Relaxed surfaces of MgMnGe (P4/nmm)

Miller indices refer to the conventional cell with roughly a = 4.0 Å, c = 6.6 Å. A slab's termination, or an adsorbate's site, needn't be the most stable one. Unless it was free, the lattice is the bulk crystal's, which may come from another functional.

A (100) slab (6 Ge, 6 Mg and 6 Mn atoms), relaxed in RPBE:
18
Lattice="4.0234 0 0 0 6.5871 0 0 0 24.3786" pbc="T T F"
Ge 3.018 4.957 7.09
Mn 1.006 6.464 7.221
Mg 3.018 2.267 7.355
Mn 3.018 6.547 9.143
Ge 1.006 1.576 9.179
Mg 1.006 4.353 9.172
Mg 3.018 2.198 11.186
Ge 3.018 4.999 11.198
Mn 1.006 6.579 11.178
Mn 3.018 0.009 13.201
Ge 1.006 1.588 13.181
Mg 1.006 4.39 13.192
Mn 1.006 0.04 15.236
Mg 3.018 2.234 15.207
Ge 3.018 5.011 15.199
Mg 1.006 4.32 17.023
Mn 3.018 0.122 17.157
Ge 1.006 1.63 17.289

A (100) slab with N added as an adsorbate (12 Ge, 12 Mg, 12 Mn and 1 N atoms, net moment 0.4 μB), relaxed in RPBE with the first 18 atoms held:
37
Lattice="4.0234 6.5871 0 -4.0234 6.5871 0 0 0 24.3786" pbc="T T F"
Ge -1.006 4.957 5.84
Ge 3.018 4.957 5.84
Mn -3.018 6.464 5.971
Mn 1.006 6.464 5.971
Mg -1.006 2.267 6.105
Mg -1.006 8.854 6.105
Mg 1.006 4.353 7.922
Mn -1.006 6.547 7.893
Mn 3.018 6.547 7.893
Ge -3.018 8.163 7.929
Ge 1.006 8.163 7.929
Mg 1.006 10.94 7.922
Mg -1.006 2.198 9.936
Ge -1.006 4.999 9.948
Ge 3.018 4.999 9.948
Mn -3.018 6.579 9.928
Mn 1.006 6.579 9.928
Mg -1.006 8.785 9.936
Mg 1.006 4.41 11.94
Ge 1.006 8.148 11.938
Ge -3.018 8.19 11.917
Mg 1.006 10.949 11.934
Mn -1.015 6.591 11.952
Mn 3.027 6.591 11.952
Mg -0.944 2.24 13.91
Ge -1.05 4.99 13.93
Mg -1.068 8.827 13.91
Ge -0.961 11.577 13.93
Mn -3.018 6.633 13.968
Mn 1.006 6.627 14.055
Mg 1.006 4.308 15.836
Mn -0.964 6.734 15.861
Mn 2.976 6.734 15.861
Ge 1.006 8.431 15.962
Mg 1.006 11.254 16.037
N 1.006 6.43 16.095
Ge -3.018 8.162 16.057

A (100) slab with N added as an adsorbate (12 Ge, 12 Mg, 12 Mn and 1 N atoms, net moment 1.6 μB), relaxed in RPBE with the first 18 atoms held:
37
Lattice="4.0234 6.5871 0 -4.0234 6.5871 0 0 0 24.3786" pbc="T T F"
Ge -1.006 4.957 5.84
Ge 3.018 4.957 5.84
Mn -3.018 6.464 5.971
Mn 1.006 6.464 5.971
Mg -1.006 2.267 6.105
Mg -1.006 8.854 6.105
Mg 1.006 4.353 7.922
Mn -1.006 6.547 7.893
Mn 3.018 6.547 7.893
Ge -3.018 8.163 7.929
Ge 1.006 8.163 7.929
Mg 1.006 10.94 7.922
Mg -1.006 2.198 9.936
Ge -1.006 4.999 9.948
Ge 3.018 4.999 9.948
Mn -3.018 6.579 9.928
Mn 1.006 6.579 9.928
Mg -1.006 8.785 9.936
Mn -1.006 6.621 11.896
Ge -3.029 8.175 11.938
Ge 1.017 8.175 11.938
Mg 1.052 4.387 11.957
Mn 3.018 6.577 11.991
Mg 0.959 10.974 11.957
Ge -1.006 5.01 13.791
Mg -1.006 2.224 13.933
Mn -2.989 6.604 13.986
Mn 0.978 6.604 13.986
Mg -1.006 8.825 13.983
Ge 3.018 4.998 14.072
Mn -1.006 6.564 15.833
Mn 3.018 6.753 15.921
Mg 0.746 4.322 15.951
Ge -2.935 8.163 16.019
Ge 0.923 8.163 16.019
Mg 1.265 10.909 15.951
N -1.006 5.242 16.822

A (100) slab (12 Ge, 12 Mg and 12 Mn atoms), relaxed in RPBE with the first 18 atoms held:
36
Lattice="4.0234 6.5871 0 -4.0234 6.5871 0 0 0 24.3786" pbc="T T F"
Ge -1.006 4.957 5.84
Ge 3.018 4.957 5.84
Mn -3.018 6.464 5.971
Mn 1.006 6.464 5.971
Mg -1.006 2.267 6.105
Mg -1.006 8.854 6.105
Mg 1.006 4.353 7.922
Mn -1.006 6.547 7.893
Mn 3.018 6.547 7.893
Ge -3.018 8.163 7.929
Ge 1.006 8.163 7.929
Mg 1.006 10.94 7.922
Mg -1.006 2.198 9.936
Ge -1.006 4.999 9.948
Ge 3.018 4.999 9.948
Mn -3.018 6.579 9.928
Mn 1.006 6.579 9.928
Mg -1.006 8.785 9.936
Mg 1.006 4.392 11.946
Mn -1.006 6.598 11.949
Mn 3.018 6.598 11.949
Ge -3.018 8.178 11.932
Ge 1.006 8.175 11.933
Mg 1.006 10.98 11.946
Ge -1.006 5.016 13.949
Ge 3.018 5.016 13.949
Mg -1.003 2.238 13.957
Mn -3.018 6.63 13.987
Mn 1.006 6.633 13.993
Mg -1.009 8.825 13.957
Mg 1.006 4.326 15.778
Mg 1.006 10.914 15.783
Mn -1.005 6.716 15.905
Mn 3.016 6.716 15.905
Ge -3.018 8.222 16.037
Ge 1.006 8.225 16.041
